Relaxed structures: Fm-3m KF(100) on Fm-3m Rb2PbCl6(100)

4 cells of KF(100) on 1 of Rb2PbCl6(100), with [01-1] along [011]; the film is strained by −3.9% and −3.9% in the plane and +1.5% along its normal. The learned potential PET-MAD placed the film on the substrate, for up to three pairs of terminations. DFT then relaxed up to 6 Å on each side of the interface, with the rest of the substrate held and the rest of the film rigid, and the same atoms of each slab alone.

The interface (30 Cl, 28 F, 28 K, 5 Pb and 10 Rb atoms), relaxed in r2SCAN+rVV10:
101
Lattice="7.1708 0 0 0 7.1708 0 0 0 57.6" pbc="T T F"
Cl 7.168 7.163 6.694
Rb 7.162 3.581 7.234
Cl 1.781 1.792 9.29
Cl 5.391 1.794 9.298
Cl 1.781 5.362 9.293
Cl 5.391 5.365 9.301
Pb 0.002 7.164 9.254
Cl 0.008 7.168 11.797
Rb 3.591 7.167 11.814
Rb 0.004 3.58 11.899
Cl 3.583 3.583 11.857
Cl 1.794 1.794 14.398
Cl 5.377 1.794 14.398
Pb 3.585 3.585 14.398
Cl 1.794 5.377 14.398
Cl 5.377 5.377 14.398
Cl 0 0 16.935
Rb 3.585 0 16.933
Rb 0 3.585 16.933
Cl 3.585 3.585 16.931
Pb 0 0 19.468
Cl 1.791 1.791 19.468
Cl 5.379 1.791 19.468
Cl 1.791 5.379 19.468
Cl 5.379 5.379 19.468
Cl 0 0 22.002
Rb 3.585 0 22.004
Rb 0 3.585 22.004
Cl 3.585 3.585 22.006
Cl 1.794 1.794 24.539
Cl 5.377 1.794 24.539
Pb 3.585 3.585 24.539
Cl 1.794 5.377 24.539
Cl 5.377 5.377 24.539
Rb 0.001 3.586 27.04
Rb 3.588 0 27.112
Cl 7.163 0.002 27.111
Cl 3.59 3.585 27.075
Pb 0.003 0.001 29.647
Cl 1.801 1.792 29.605
Cl 5.381 1.799 29.624
Cl 1.798 5.377 29.6
Cl 5.378 5.377 29.623
Rb 0.023 3.587 31.67
Cl 0.032 7.17 32.218
F 0.1 3.582 34.384
K 1.901 1.749 34.729
K 5.477 1.744 34.743
K 1.902 5.413 34.728
F 3.693 3.581 34.821
K 5.477 5.417 34.75
F 3.687 7.166 34.89
F 0.109 7.166 35.11
K 0.108 3.584 37.418
F 1.895 1.809 37.453
F 5.491 1.807 37.456
K 3.693 3.583 37.461
F 1.895 5.358 37.453
F 5.491 5.36 37.458
K 3.691 7.169 37.478
K 0.11 7.169 37.582
K 1.902 1.791 40.157
K 5.488 1.791 40.157
F 0.11 3.584 40.157
F 3.695 3.584 40.157
K 1.902 5.377 40.157
K 5.488 5.377 40.157
F 0.11 7.169 40.157
F 3.695 7.169 40.157
F 1.902 1.791 42.836
F 5.488 1.791 42.836
K 0.11 3.584 42.836
K 3.695 3.584 42.836
F 1.902 5.377 42.836
F 5.488 5.377 42.836
K 0.11 7.169 42.836
K 3.695 7.169 42.836
K 1.902 1.791 45.515
K 5.488 1.791 45.515
F 0.11 3.584 45.515
F 3.695 3.584 45.515
K 1.902 5.377 45.515
K 5.488 5.377 45.515
F 0.11 7.169 45.515
F 3.695 7.169 45.515
K 0.118 0.005 48.197
K 3.704 0.005 48.197
F 1.911 1.799 48.203
F 5.496 1.799 48.203
K 0.118 3.591 48.197
K 3.704 3.591 48.197
F 1.911 5.384 48.203
F 5.496 5.384 48.203
K 1.903 1.791 50.883
K 5.488 1.791 50.883
F 0.11 3.583 50.861
F 3.695 3.583 50.861
K 1.903 5.376 50.883
K 5.488 5.376 50.883
F 0.11 7.169 50.861
F 3.695 7.169 50.861

The strained slab of Fm-3m KF(100) alone (28 F and 28 K atoms), relaxed in r2SCAN+rVV10:
56
Lattice="7.1708 0 0 0 7.1708 0 0 0 30.24" pbc="T T F"
F 0.118 0.006 7.096
F 3.703 0.005 7.097
K 1.913 1.8 7.067
K 5.494 1.796 7.076
F 0.117 3.589 7.089
F 3.704 3.593 7.097
K 1.909 5.383 7.075
K 5.497 5.389 7.067
K 0.113 0.008 9.771
K 3.701 0.004 9.765
F 1.907 1.798 9.755
F 5.493 1.799 9.763
K 0.117 3.591 9.768
K 3.704 3.592 9.77
F 1.903 5.384 9.764
F 5.496 5.385 9.759
F 0.117 0.001 12.448
F 3.702 0.001 12.448
K 1.91 1.794 12.448
K 5.495 1.794 12.448
F 0.117 3.587 12.448
F 3.702 3.587 12.448
K 1.91 5.379 12.448
K 5.495 5.379 12.448
K 0.117 0.001 15.126
K 3.702 0.001 15.126
F 1.91 1.794 15.126
F 5.495 1.794 15.126
K 0.117 3.587 15.126
K 3.702 3.587 15.126
F 1.91 5.379 15.126
F 5.495 5.379 15.126
F 0.117 0.001 17.805
F 3.702 0.001 17.805
K 1.91 1.794 17.805
K 5.495 1.794 17.805
F 0.117 3.587 17.805
F 3.702 3.587 17.805
K 1.91 5.379 17.805
K 5.495 5.379 17.805
K 0.126 0.008 20.488
K 3.711 0.008 20.488
F 1.918 1.802 20.493
F 5.503 1.802 20.493
K 0.126 3.594 20.488
K 3.711 3.594 20.488
F 1.918 5.387 20.493
F 5.503 5.387 20.493
F 0.117 0.001 23.151
F 3.703 0.001 23.151
K 1.91 1.793 23.173
K 5.496 1.793 23.173
F 0.117 3.586 23.151
F 3.703 3.586 23.151
K 1.91 5.379 23.173
K 5.496 5.379 23.173
